Relaxed crystal structures

Nb2Cu (Fmmm), relaxed in PBEsol:
{"group": "Fmmm", "cell": {"a": 3.439, "b": 4.136, "c": 13.079}, "sites": [["Nb", "8i", 0, 0, 0.3417], ["Cu", "4a", 0, 0, 0]]}

Th2Cu (I4/mcm), relaxed in PBEsol:
{"group": "I4/mcm", "cell": {"a": 7.213, "c": 5.615}, "sites": [["Th", "8h", 0.1608, 0.6608, 0], ["Cu", "4a", 0, 0, 0.25]]}

Rh2Cu (P-3m1), relaxed in r2SCAN:
{"group": "P-3m1", "cell": {"a": 2.666, "c": 12.785}, "sites": [["Cu", "2d", "1/3", "2/3", 0.077], ["Rh", "2c", 0, 0, 0.2426], ["Rh", "2d", "1/3", "2/3", 0.5857]]}

Pt2Cu (C2/m), relaxed in r2SCAN:
{"group": "C2/m", "cell": {"a": 4.717, "b": 8.165, "c": 4.685, "beta": 109.25}, "sites": [["Pt", "2a", 0, 0, 0], ["Cu", "4g", 0, 0.332, 0], ["Pt", "2d", 0, 0.5, 0.5], ["Pt", "4h", 0, 0.1673, 0.5]]}

Nb2Cu (I4/mmm), relaxed in r2SCAN:
{"group": "I4/mmm", "cell": {"a": 3.342, "c": 8.622}, "sites": [["Cu", "2a", 0, 0, 0], ["Nb", "4e", 0, 0, 0.342]]}
